Relaxed structures: Ir3Sb on amorphous Al2O3

The learned potential PET-MAD made the oxide and the electrode by melting and quenching. DFT then relaxed the atoms toward forces of 0.1 eV/Å.

A periodic stack of oxide and electrode (Al58Ir51O87Sb17), relaxed in r2SCAN:
213
Lattice="10.5 0 0 0 10.5 0 0 0 28.7612" pbc="T T T"
Al 2.066 5.807 0.021
O 8.487 1.943 0.183
Al 1.13 2.638 0.34
O 3.968 9.779 0.32
O 0.422 6.171 0.441
O 6.043 6.237 0.459
O 8.501 7.878 0.47
Al 8.035 9.666 0.503
O 2.9 2.054 0.622
Al 4.285 0.884 0.722
O 8.628 5.358 0.699
O 0.492 0.921 1.238
O 10.249 3.445 1.24
Al 4.759 5.281 1.182
O 1.579 8.643 1.332
Al 7.117 7.259 1.367
O 3.154 5.894 1.525
O 6.586 8.891 1.565
Al 10.094 5.151 1.812
Al 8.881 1.87 1.947
O 8.24 0.159 2.008
O 5.455 0.945 2.063
O 7.543 2.955 2.547
O 5.448 4.479 2.548
Al 6.538 10.101 2.817
Al 0.511 0.53 2.948
O 0.79 5.738 3.009
O 7.03 6.522 2.969
Al 1.709 8.861 2.988
Al 7.338 4.675 3.149
Al 2.486 5.984 3.139
Al 6.104 2.121 3.226
O 9.071 5.017 3.409
O 2.174 0.048 3.51
O 9.999 1.851 3.464
O 0.018 9.369 3.512
O 2.485 7.589 3.911
O 3.007 4.63 4.099
O 5.667 8.938 4.117
O 6.855 0.784 4.177
O 4.766 2.608 4.248
Al 4.826 4.411 4.251
Al 6.228 7.251 4.348
Al 10.306 5.629 4.513
O 6.678 4.226 4.753
O 4.917 6.151 4.822
Al 10.282 2.498 5.129
Al 10.248 8.94 5.21
Al 2.205 0.308 5.31
O 0.125 7.179 5.334
O 0.491 4.195 5.362
O 1.158 1.602 5.607
Al 2.282 4.343 5.734
O 7.262 7.316 5.746
Al 2.116 7.664 5.707
Al 4.967 9.513 5.703
O 3.913 0.461 5.802
Al 7.494 0.793 5.831
O 8.683 2.23 5.852
O 1.401 9.3 5.878
O 8.866 9.771 5.909
Al 4.599 2.134 5.951
Al 7.414 3.485 6.209
O 3.872 8.214 6.238
O 3.557 3.423 6.444
O 2.551 6.042 6.364
O 6.285 2.112 6.522
Al 4.316 6.489 6.502
O 6.446 9.93 6.595
Al 7.723 8.708 6.782
O 8.025 4.758 7.144
Al 7.219 6.256 7.354
O 5.507 6.098 7.614
O 8.014 7.655 8.1
Sb 10.444 3.329 9.38
Sb 8.442 10.142 9.924
Sb 10.3 6.992 10.069
Sb 1.477 0.362 10.344
Sb 2.915 6.722 10.383
Sb 6.772 6.368 10.563
Sb 4.83 9.981 10.578
Sb 6.803 2.752 10.664
Sb 3.616 3.344 10.806
Ir 9.628 1.586 11.203
Ir 1.163 4.84 11.214
Ir 8.958 4.225 11.302
Ir 10.252 9.244 11.649
Ir 2.51 8.895 11.834
Ir 6.947 9.062 11.778
Ir 4.798 7.292 12.139
Ir 5.449 4.679 12.166
Ir 8.766 6.955 12.161
Ir 3.394 0.979 12.284
Ir 6.138 1.167 12.725
Ir 0.892 7.164 12.894
Ir 0.741 0.703 13.117
Ir 3.079 5.31 13.059
Sb 1.744 3.092 13.226
Ir 8.584 0.013 13.251
Ir 8.344 2.63 13.337
Ir 10.175 4.894 13.421
Ir 5.034 9.487 13.641
Ir 7.631 5.114 13.666
Ir 6.867 7.621 13.892
Ir 3.204 7.565 14.302
Ir 5.874 3.286 14.355
Ir 2.588 9.992 14.375
Ir 5.186 5.797 14.617
Ir 0.053 9.204 14.621
Ir 9.337 6.945 14.809
Ir 4.401 1.249 14.916
Ir 7.026 1.079 15.167
Ir 1.425 5.832 15.152
Ir 9.715 1.313 15.275
Ir 1.869 1.762 15.486
Ir 3.567 3.847 15.538
Ir 0.141 3.647 15.63
Ir 7.797 9.193 15.553
Ir 8.105 3.499 15.802
Ir 5.221 8.249 15.942
Ir 1.772 8.152 16.503
Ir 7.335 6.7 16.551
Ir 3.622 6.235 16.684
Ir 5.811 4.557 16.827
Ir 3.424 10.199 16.874
Ir 9.602 5.484 17.045
Ir 9.725 8.287 17.015
Ir 0.74 10.45 17.043
Ir 4.586 2.137 17.396
Ir 6.086 10.399 17.38
Ir 1.621 4.623 17.49
Ir 8.696 0.305 17.605
Ir 7.059 2.282 17.768
Ir 9.7 2.783 17.896
Ir 1.858 2.151 18.024
Sb 4.153 8.157 18.44
Sb 7.559 8.477 18.59
Sb 0.785 6.863 18.678
Sb 3.943 4.396 18.763
Sb 7.84 4.64 18.812
Sb 3.628 0.738 19.377
Sb 0.043 0.799 19.486
Al 7.862 7.579 21.336
O 1.951 5.626 21.47
O 9.471 7.006 21.493
O 5.372 1.271 21.655
O 6.349 6.608 21.717
O 4.777 4.019 21.776
Al 0.472 6.314 22.126
O 7.02 8.956 22.126
O 7.849 4.297 22.229
Al 6.276 4.908 22.201
Al 3.324 4.976 22.276
Al 6.228 0.005 22.472
Al 5.399 2.513 22.914
Al 5.534 7.758 22.905
O 0.021 4.808 23.089
O 3.951 6.565 23.089
O 4.859 9.435 23.243
O 1.052 7.343 23.506
O 6.918 1.26 23.578
Al 8.846 4.634 23.588
O 2.719 3.921 23.669
O 5.838 4.194 23.929
O 4.351 1.709 24.214
Al 1.139 4.403 24.354
O 8.842 6.328 24.365
Al 2.608 6.843 24.356
O 6.254 7.091 24.372
Al 4.009 10.346 24.454
O 8.889 3.276 24.721
O 2.348 0.412 24.835
Al 2.686 2.339 24.788
Al 7.878 1.878 24.884
Al 5.473 5.584 24.933
O 1.016 2.848 25.135
Al 10.39 7.037 25.059
O 1.276 5.863 25.37
O 2.938 8.38 25.362
O 0.024 8.903 25.462
O 3.899 5.996 25.59
Al 7.681 7.032 25.581
O 9.177 0.961 25.749
Al 1.635 9.569 25.751
O 7.627 8.889 25.914
O 4.948 10.428 25.957
Al 4.994 1.692 26.184
O 6.707 2.035 26.207
Al 10.137 2.569 26.217
O 3.53 2.685 26.34
O 6.665 5.655 26.303
Al 9.14 9.745 26.273
Al 3.884 7.395 26.616
O 9.28 6.956 26.677
Al 6.149 9.441 26.832
O 5.371 7.971 27.134
O 9.669 3.922 27.196
O 1.658 9.745 27.521
O 0.615 1.766 27.604
Al 6.199 5.092 27.856
Al 6.922 1.849 28.034
O 2.767 7.219 27.962
O 9.448 9.872 28.028
O 5.057 1.832 28.121
Al 3.525 3.142 28.054
O 6.908 10.464 28.063
O 7.019 3.665 28.275
O 4.538 4.564 28.332
Al 0.415 0.207 28.377
O 2.004 4.101 28.393
Al 9.434 6.646 28.377
Al 8.778 3.713 28.623
Al 2.61 8.839 28.756

A periodic stack of oxide and electrode (Al58Ir51O87Sb17), relaxed in r2SCAN:
213
Lattice="10.5 0 0 0 10.5 0 0 0 28.3138" pbc="T T T"
O 2.238 1.585 0.234
O 7.007 2.368 0.238
O 6.719 7.41 0.583
Al 8.155 1.102 0.747
O 2.099 9.589 0.698
Al 2.055 7.776 0.774
Al 0.223 9.771 0.925
O 4.984 3.479 1.131
O 3.998 7.847 1.068
O 0.165 3.023 1.183
Al 6.816 4.012 1.167
Al 1.304 4.479 1.281
O 2.132 6.172 1.544
O 0.367 8.082 1.635
Al 2.334 0.607 1.662
O 10.279 5.2 2.064
O 0.724 0.362 2.311
O 8.524 0.52 2.295
O 6.494 5.405 2.344
Al 7.04 7.062 2.341
O 7.855 3.448 2.477
Al 9.596 3.601 2.459
Al 4.023 3.105 2.587
O 2.521 4.036 2.646
Al 10.334 6.824 2.734
O 3.574 1.32 2.796
Al 4.308 8.031 2.801
Al 2.513 5.726 3.199
O 8.617 7.141 3.16
O 6.023 8.285 3.158
Al 9.856 0.732 3.38
O 3.967 6.532 3.731
O 9.932 2.499 3.816
O 3.46 9.247 3.784
Al 6.909 4.335 3.919
O 5.082 3.53 3.955
O 1.115 6.472 3.976
Al 3.939 0.424 4.314
O 8.793 4.875 4.599
O 9.88 10.105 4.64
O 5.728 0.229 4.734
Al 6.245 8.997 4.826
O 6.61 5.945 4.9
Al 8.318 6.629 4.951
O 7.31 2.922 5.144
O 2.629 2.777 5.214
Al 9.067 3.242 5.19
Al 4.943 6.346 5.301
O 7.736 8.411 5.468
Al 4.179 3.48 5.553
O 4.922 8.106 5.706
Al 3.234 8.77 5.657
Al 6.45 1.538 5.812
Al 0.94 6.481 5.777
O 9.826 7.235 5.793
Al 9.428 9.001 5.846
O 3.252 0.027 5.93
O 4.252 5.067 6.175
Al 1.295 3.157 6.319
O 0.974 4.847 6.301
O 2.134 7.649 6.287
O 10.063 2.477 6.429
O 4.877 2.092 6.515
O 7.732 0.804 6.739
O 10.06 9.867 7.249
Al 9.44 1.043 7.327
Al 3.434 1.162 7.357
O 1.991 2.212 7.636
Sb 7.154 10.107 8.705
Sb 9.646 5.31 8.888
Sb 3.068 5.191 9.134
Ir 2.321 7.877 9.211
Ir 0.419 9.737 9.233
Ir 1.102 1.733 9.486
Sb 6.501 3.114 9.489
Sb 5.948 7.012 9.464
Ir 2.926 10.41 9.454
Ir 9.069 1.067 9.765
Ir 5.33 0.834 10.101
Ir 3.354 2.765 10.409
Ir 8.774 8.785 10.407
Ir 8.882 3.45 10.628
Ir 1.063 4.232 10.604
Ir 0.267 6.816 10.708
Ir 8.054 6.162 10.878
Ir 4.331 8.641 10.876
Ir 5.225 4.957 10.955
Ir 1.728 8.963 11.403
Ir 2.846 6.546 11.465
Ir 10.333 0.133 11.798
Sb 6.598 9.445 11.831
Ir 7.538 1.308 11.874
Ir 3.46 0.479 11.953
Ir 1.463 2.161 12.141
Ir 5.223 2.496 12.314
Ir 9.892 5.08 12.532
Ir 3.197 4.285 12.568
Ir 7.369 4.131 12.666
Ir 9.314 7.688 12.689
Ir 9.509 2.496 13.1
Sb 6.027 6.334 13.183
Ir 3.28 8.807 13.495
Ir 1.18 6.699 13.612
Ir 0.711 9.261 13.829
Ir 5.106 0.091 14.011
Ir 8.909 10.435 13.992
Ir 3.294 2.102 14.095
Ir 1.109 3.925 14.172
Ir 7.188 8.497 14.17
Ir 6.991 2.026 14.311
Ir 5.244 4.042 14.436
Ir 3.669 6.22 14.428
Ir 0.842 1.332 14.595
Sb 9.094 5.093 15.1
Ir 9.636 7.666 15.272
Ir 4.892 8.453 15.595
Ir 2.992 10.493 15.664
Ir 2.203 7.978 15.824
Ir 9.016 1.655 15.892
Ir 3.163 4.115 16.043
Ir 6.871 10.37 16.022
Ir 5.042 1.918 16.052
Ir 0.966 5.665 16.143
Ir 7.223 3.702 16.25
Ir 5.503 5.86 16.352
Ir 0.115 9.954 16.364
Ir 0.705 3.002 16.66
Sb 7.413 7.646 16.84
Sb 4.804 10.35 17.679
Sb 3.779 7.209 17.775
Sb 0.278 7.722 17.797
Sb 1.712 0.895 17.857
Sb 8.621 0.085 17.984
Sb 5.166 3.762 17.963
Sb 9.004 3.156 18.13
Sb 1.904 4.561 18.369
O 4.528 1.713 21.119
O 7.681 8.391 21.21
O 7.476 0.887 21.306
O 2.059 9.731 21.279
Al 3.22 0.477 21.35
O 9.985 3.28 21.529
O 9.882 0.517 21.61
O 4.697 4.354 21.634
O 2.204 1.944 21.774
Al 8.879 1.976 21.813
Al 8.499 9.795 21.823
Al 5.837 0.868 21.945
Al 3.67 3.044 22.041
O 4.67 9.963 22.005
Al 0.647 9.951 22.202
Al 0.991 3.118 22.345
Al 7.308 7.13 22.292
O 5.471 7.119 22.364
O 7.257 5.282 22.625
O 9.986 8.696 22.587
O 2.232 4.346 22.663
Al 5.45 5.379 22.704
Al 4.607 8.522 22.981
O 8.323 2.522 23.475
O 6.035 1.421 23.58
O 8.116 10.07 23.565
Al 8.149 4.278 23.828
O 3.894 2.854 23.906
O 7.895 7.412 23.928
O 1.044 10.409 23.942
O 0.628 2.711 24.081
O 3.159 8.488 24.054
Al 3.163 4.434 24.152
Al 9.177 8.659 24.192
Al 7.661 1.054 24.449
O 4.72 5.338 24.382
O 5.536 8.852 24.474
O 9.557 4.889 24.722
Al 1.659 8.999 24.82
Al 0.387 1.208 24.948
Al 5.031 1.927 24.975
O 0.192 8.088 25.143
Al 6.871 8.028 25.228
Al 0.466 4.014 25.256
O 7.229 4.377 25.395
O 3.967 0.627 25.535
O 9.264 0.793 25.508
O 2.038 4.881 25.452
Al 4.108 9.336 25.483
O 6.534 1.063 25.895
O 8.242 8.881 25.902
Al 5.58 5.028 25.973
O 2.48 9.434 26.328
O 1.35 1.501 26.363
O 5.003 3.311 26.41
O 6.467 6.713 26.375
Al 8.71 4.588 26.478
O 10.095 3.48 26.742
Al 0.021 7.557 26.829
Al 8.972 10.204 26.941
Al 2.825 0.658 27.04
O 9.255 6.337 27.037
O 5.159 8.931 26.962
Al 2.537 5.491 27.104
Al 5.994 0.009 27.217
O 4.272 5.966 27.179
O 1.604 7.005 27.451
Al 7.657 6.567 27.701
O 10.126 9.033 27.686
Al 0.626 2.337 27.896
O 4.639 0.885 27.966
Al 5.288 2.511 27.987
O 1.877 4.173 27.986
O 7.526 4.837 28.012
Al 5.064 7.444 27.975
O 7.514 10.284 28.039
O 9.801 0.904 28.217

A periodic stack of oxide and electrode (Al58Ir51O87Sb17), relaxed in r2SCAN:
213
Lattice="10.5 0 0 0 10.5 0 0 0 28.6161" pbc="T T T"
O 8.698 8.61 0.114
O 0.429 0.171 0.268
O 6.342 0.389 0.472
O 6.102 7.728 0.48
O 8.542 2.093 0.555
Al 6.907 6.208 0.742
Al 6.998 9.207 0.683
Al 9.792 7.419 0.879
Al 10.03 1.349 1.08
Al 2.617 1.736 1.519
Al 3.923 6.269 1.535
O 5.551 5.403 1.687
O 8.431 6.572 1.747
Al 2.301 8.964 1.651
Al 7.413 1.189 1.863
O 0.806 7.828 1.875
O 0.887 2.089 2.057
O 3.474 3.026 2.207
O 2.686 0.102 2.344
O 3.622 7.91 2.378
O 7.228 9.802 2.394
O 6.516 2.506 2.536
O 2.61 5.507 2.499
O 9.168 0.948 2.632
Al 5.933 4.068 2.928
Al 1.353 6.582 3.141
Al 8.563 6.173 3.447
O 10.32 5.735 3.527
Al 0.004 1.552 3.567
Al 2.986 3.964 3.553
O 7.387 4.848 3.846
Al 7.141 9.157 3.996
Al 2.719 0.521 4.096
O 4.622 4.513 4.1
O 8.375 7.795 4.215
Al 3.9 8.03 4.209
O 2.009 7.615 4.429
O 5.759 8.108 4.387
O 0.965 0.329 4.504
O 3.067 2.173 4.623
O 10.107 2.892 4.594
O 1.822 4.667 4.794
O 3.69 9.747 4.803
Al 0.025 4.601 4.946
O 7.147 10.442 5.299
Al 7.522 4.528 5.643
Al 4.641 5.135 5.734
O 9.034 5.635 5.685
O 4.12 6.836 5.665
O 5.774 2.757 5.777
Al 8.908 7.459 5.883
Al 4.08 2.402 6.083
Al 5.805 7.444 6.109
O 10.364 8.407 6.09
Al 0.54 10.105 6.136
Al 7.015 1.626 6.249
Al 1.562 7.69 6.162
O 8.197 3.002 6.331
O 6.258 5.626 6.269
Al 9.903 2.501 6.404
Al 1.951 4.689 6.639
Al 3.744 9.892 6.627
O 0.415 3.87 6.746
O 3.599 4.059 6.704
O 7.481 8.045 6.732
O 10.139 0.873 6.81
O 2.059 9.306 6.778
O 3.835 1.025 7.047
O 5.184 8.933 7.018
Al 6.812 9.696 6.983
O 1.62 6.291 7.094
O 7.021 0.708 7.722
Sb 5.543 1.951 10.045
Sb 9.095 7.834 10.03
Sb 1.655 1.216 10.101
Sb 9.583 3.9 10.084
Sb 1.925 7.487 10.184
Sb 5.353 6.241 10.414
Ir 8.025 0.026 11.434
Ir 1.441 3.607 11.444
Ir 0.073 9.567 11.41
Ir 0.124 5.997 11.458
Ir 6.921 8.126 11.528
Ir 2.763 9.648 11.476
Ir 5.366 10.232 11.469
Ir 7.671 2.601 11.62
Ir 5.328 3.994 11.717
Ir 7.818 5.557 11.723
Ir 10.111 1.59 11.792
Ir 2.98 5.734 11.845
Ir 3.544 1.786 11.922
Ir 4.5 7.836 12.564
Ir 9.653 3.877 12.919
Ir 9.188 7.718 12.867
Ir 1.454 7.752 13.074
Ir 5.922 1.72 13.345
Ir 9.327 10.343 13.629
Ir 1.44 10.418 13.59
Sb 3.623 3.753 13.732
Ir 6.774 9.789 13.668
Ir 4.079 10.262 13.677
Ir 1.306 2.479 13.81
Ir 6.951 4.171 13.769
Ir 6.849 6.975 13.861
Ir 1.165 5.194 14.065
Ir 3.471 6.357 14.423
Sb 9.151 5.794 14.716
Sb 8.698 2.25 14.769
Ir 10.491 8.606 15.114
Ir 5.067 8.389 15.206
Ir 2.537 8.786 15.276
Ir 2.99 1.126 15.577
Ir 5.229 3.019 15.646
Ir 5.66 0.46 15.723
Ir 5.611 5.575 15.743
Ir 0.226 0.867 15.791
Ir 8.282 10.404 16.095
Sb 7.289 8.011 16.347
Ir 1.417 3.195 16.401
Ir 7.757 4.063 16.401
Sb 1.384 5.848 16.563
Ir 9.654 6.944 17.023
Ir 3.636 7.066 17.041
Ir 3.608 4.472 17.172
Ir 3.859 9.762 17.339
Ir 7.054 1.757 17.532
Ir 0.101 9.312 17.596
Ir 4.324 1.812 17.817
Ir 1.75 0.88 17.895
Sb 9.82 3.551 17.971
Ir 5.916 4.004 18.149
Ir 7.309 6.121 18.15
Ir 9.481 0.955 18.292
Ir 5.534 8.088 18.508
Ir 8.124 9.184 18.671
Sb 2.241 8.497 18.906
Sb 2.446 3.103 19.132
Sb 5.856 0.081 19.262
Sb 9.265 7.022 19.608
Sb 5.403 5.88 19.936
O 9.176 1.191 20.469
Al 8.578 10.002 21.061
Al 8.236 2.193 21.603
O 10.211 9.382 21.722
O 6.735 6.075 21.85
O 6.936 3.405 21.857
O 3.182 6.85 21.911
O 2.659 10.025 22.043
O 7.494 0.613 22.142
O 4.81 1.386 22.114
O 3.8 3.86 22.104
O 1.364 1.718 22.154
O 5.263 8.921 22.2
O 9.336 3.385 22.378
O 8.016 8.556 22.389
Al 0.936 10.43 22.364
Al 3.096 1.263 22.503
Al 5.31 3.094 22.469
Al 3.494 8.466 22.469
Al 6.514 7.659 22.579
Al 5.896 0.06 22.668
Al 7.939 4.864 22.668
Al 3.015 5.305 22.709
Al 9.642 7.907 22.663
O 9.341 6.123 22.824
Al 0.506 3.133 22.92
O 1.284 4.777 23.06
Al 0.181 5.87 23.992
O 0.425 7.639 23.951
O 0.807 10.256 24.09
O 5.414 3.027 24.246
O 3.175 8.282 24.201
O 3.091 1.391 24.266
O 3.751 5.53 24.331
O 6.072 7.461 24.296
O 5.618 0.135 24.388
O 7.513 4.955 24.358
O 0.512 2.584 24.588
Al 4.371 7.131 25.026
Al 1.537 1.035 25.136
Al 4.658 1.617 25.134
Al 1.499 8.692 25.051
Al 4.752 4.355 25.269
Al 6.963 6.257 25.319
O 0.037 5.246 25.636
Al 5.763 9.729 25.939
O 5.444 5.759 26.088
O 2.132 10.074 26.12
O 3.931 3.083 26.169
Al 0.361 3.455 26.165
O 8.344 6.88 26.299
O 2.164 7.276 26.382
O 4.677 8.356 26.404
O 4.978 0.668 26.637
O 10.435 8.937 26.586
O 7.338 9.469 26.552
O 1.296 1.926 26.735
Al 8.748 8.569 26.89
O 9.314 3.644 27.035
Al 9.245 5.491 27.05
Al 2.706 2.804 27.339
O 1.714 4.271 27.37
Al 1.642 6.011 27.537
Al 3.39 7.984 27.505
Al 1.12 9.887 27.534
O 6.258 2.879 27.808
Al 5.313 1.494 28.137
Al 7.879 3.32 28.066
O 10.464 6.332 28.207
O 7.811 5.135 28.272
O 3.183 6.494 28.542
O 2.481 9.088 28.534
O 3.471 1.78 28.57

A periodic stack of oxide and electrode (Al58Ir51O87Sb17), relaxed in r2SCAN:
213
Lattice="10.5 0 0 0 10.5 0 0 0 28.598" pbc="T T T"
O 7.881 0.066 0.21
Al 4.516 4.892 0.451
O 7.748 2.597 0.556
Al 7.256 6.786 0.601
O 4.981 3.133 0.696
O 5.495 6.281 0.737
O 2.8 5.061 0.943
O 4.218 0.468 1.06
O 3.361 8.265 1.051
Al 1.707 7.374 1.184
Al 2.55 9.934 1.238
O 0.253 6.156 1.256
Al 0.397 1.869 1.355
O 6.599 8.301 1.579
Al 6.516 2.932 1.712
O 1.234 3.286 1.844
Al 8.142 0.535 1.85
O 1.802 0.906 1.949
Al 4.904 7.788 1.888
O 1.069 8.93 1.923
O 8.002 6.447 2.271
O 9.532 1.535 2.414
O 6.594 1.238 2.506
Al 1.768 4.884 2.477
Al 4.994 0.497 2.648
O 8.818 9.548 2.562
Al 9.683 6.043 2.674
O 6.329 4.212 2.825
O 2.177 6.625 2.811
Al 7.808 8.164 2.889
Al 2.382 2.273 3.069
O 4.823 9.315 3.08
O 4.782 6.754 3.43
Al 0.014 9.015 3.393
O 2.949 3.955 3.516
O 3.957 1.518 3.646
O 0.2 4.953 3.619
O 9.543 7.499 3.772
Al 6.056 5.549 3.886
Al 9.985 1.428 4.1
O 1.143 1.963 4.311
Al 2.962 7.109 4.316
O 7.077 8.158 4.549
O 10.149 10.256 4.628
Al 5.444 8.915 4.703
O 1.468 8.324 4.764
O 8.636 2.03 5.048
Al 3.537 4.332 5.15
O 7.511 5.618 5.064
O 5.677 0.098 5.279
Al 0.658 5.005 5.337
Al 4.35 1.479 5.442
O 5.194 4.867 5.356
O 2.383 5.69 5.384
Al 8.565 7.097 5.353
O 3.936 8.275 5.428
Al 7.102 1.165 5.756
O 5.926 2.466 5.816
O 2.869 0.473 5.997
O 3.213 2.852 6.019
Al 6.761 4.097 5.971
O 10.153 6.239 6.032
Al 2.563 9.262 6.017
Al 1.612 1.945 6.053
O 0.495 3.53 6.257
Al 0.463 7.774 6.297
O 9.323 8.478 6.33
Al 9.538 10.246 6.37
Al 9.44 2.673 6.681
O 0.102 1.164 6.78
O 8.034 0.361 6.928
O 8.054 3.662 7.031
O 1.549 8.659 7.28
Sb 9.967 2.799 9.603
Sb 1.701 6.171 9.633
Sb 9.805 8.405 9.65
Sb 2.499 0.296 9.685
Sb 6.001 2.909 9.897
Sb 5.735 8.951 9.901
Ir 0.134 0.199 10.86
Ir 1.702 8.43 10.954
Ir 10.278 4.908 11.181
Ir 8.377 1.714 11.293
Ir 8.381 6.9 11.305
Ir 8.22 9.675 11.313
Ir 5.985 0.691 11.36
Ir 3.596 1.992 11.401
Ir 2.497 4.516 11.404
Ir 7.747 4.32 11.463
Ir 3.913 6.958 11.643
Ir 3.853 9.665 11.744
Ir 0.939 2.487 11.783
Ir 4.967 4.313 11.868
Ir 6.217 8.361 12.411
Ir 0.208 7.094 12.503
Ir 1.861 0.39 13.113
Ir 6.623 2.607 13.119
Sb 6.35 5.988 13.234
Ir 9.595 0.452 13.285
Ir 9.276 3.088 13.307
Ir 2.379 8.136 13.424
Ir 8.798 8.373 13.452
Ir 4.502 0.914 13.6
Ir 0.911 4.729 13.571
Ir 2.851 3.006 13.659
Ir 8.855 5.647 13.673
Ir 7.03 0.116 13.824
Ir 3.262 5.654 13.762
Ir 5.084 4.038 14.615
Ir 0.519 9.45 14.808
Sb 5.391 8.816 14.94
Ir 0.726 2.058 15.011
Ir 0.493 6.84 15.155
Ir 3.035 9.824 15.347
Ir 8.652 1.867 15.456
Ir 6.098 1.871 15.633
Ir 8.509 9.527 15.62
Ir 9.934 4.389 15.764
Ir 5.61 6.345 15.775
Ir 3.44 1.9 15.938
Ir 8.374 6.9 15.923
Ir 2.133 4.235 15.992
Ir 3.006 6.885 16.052
Ir 7.34 4.267 16.152
Ir 10.27 0.44 16.981
Ir 4.742 4.025 17.122
Ir 1.266 8.499 17.09
Ir 4.971 0.024 17.166
Ir 6.582 8.307 17.367
Ir 7.478 0.439 17.462
Ir 2.381 0.368 17.728
Sb 10.298 6.271 17.81
Sb 1.049 2.637 17.876
Sb 8.491 2.774 18.049
Ir 9.124 8.643 17.972
Sb 6.603 5.742 18.21
Sb 2.874 5.449 18.278
Sb 3.818 8.406 18.261
Sb 4.367 1.972 18.727
Sb 0.571 9.733 19.301
Sb 7.316 9.505 19.642
O 9.162 5.922 20.986
O 10.248 0.545 21.633
Al 9.87 7.18 21.942
O 0.908 8.141 22.048
O 2.647 0.172 22.05
Al 8.699 4.686 22.084
Al 1.001 9.967 22.098
O 7.495 1.683 22.153
O 9.827 3.306 22.332
Al 9.177 1.591 22.428
O 6.991 4.374 22.353
O 4.615 2.815 22.497
Al 3.224 1.675 22.662
Al 6.364 2.777 22.803
O 8.743 8.165 22.781
O 2.243 3.171 22.928
O 0.497 5.841 22.908
O 5.953 7.22 22.864
Al 0.744 4.038 23.119
O 3.103 5.782 23.318
Al 1.804 7.103 23.297
Al 3.786 4.142 23.494
O 3.26 8.216 23.454
Al 6.88 5.801 23.64
Al 7.217 8.364 23.559
O 8.646 5.465 23.76
Al 4.456 6.92 23.835
O 1.106 10.117 23.916
O 5.334 5.053 24.132
Al 2.876 9.815 24.065
O 6.693 9.875 24.133
O 3.702 0.884 24.241
O 9.148 1.059 24.198
O 6.292 2.14 24.576
Al 7.452 0.766 24.74
Al 10.116 5.937 24.723
O 0.379 4.263 24.819
O 0.895 7.274 24.947
Al 0.045 0.4 25.036
O 7.175 7.213 24.956
O 3.908 3.486 25.203
Al 4.663 1.906 25.296
O 4.573 6.811 25.683
O 2.83 9.217 25.803
O 0.735 1.803 25.938
Al 4.787 4.99 25.929
Al 10.492 3.397 26.269
O 9.46 5.861 26.367
Al 6.18 7.316 26.397
Al 1.271 8.363 26.351
O 7.733 0.521 26.496
O 0.289 9.881 26.476
O 8.778 3.184 26.741
O 6.42 5.272 26.697
O 4.533 1.111 26.9
Al 8.094 4.85 27.016
O 5.478 9.085 27.029
Al 3.91 9.863 27.018
Al 1.154 0.834 27.403
O 3.84 4.677 27.414
O 0.683 4.417 27.593
Al 7.137 9.607 27.56
O 7.422 7.823 27.676
Al 8.428 1.643 27.84
O 1.078 7.368 27.866
Al 10.285 5.999 28.038
O 2.413 2.314 28.086
Al 2.288 4.08 28.127
O 2.408 10.21 28.056
O 10.267 1.425 28.379
Al 4.059 1.799 28.497
O 8.505 5.581 28.572
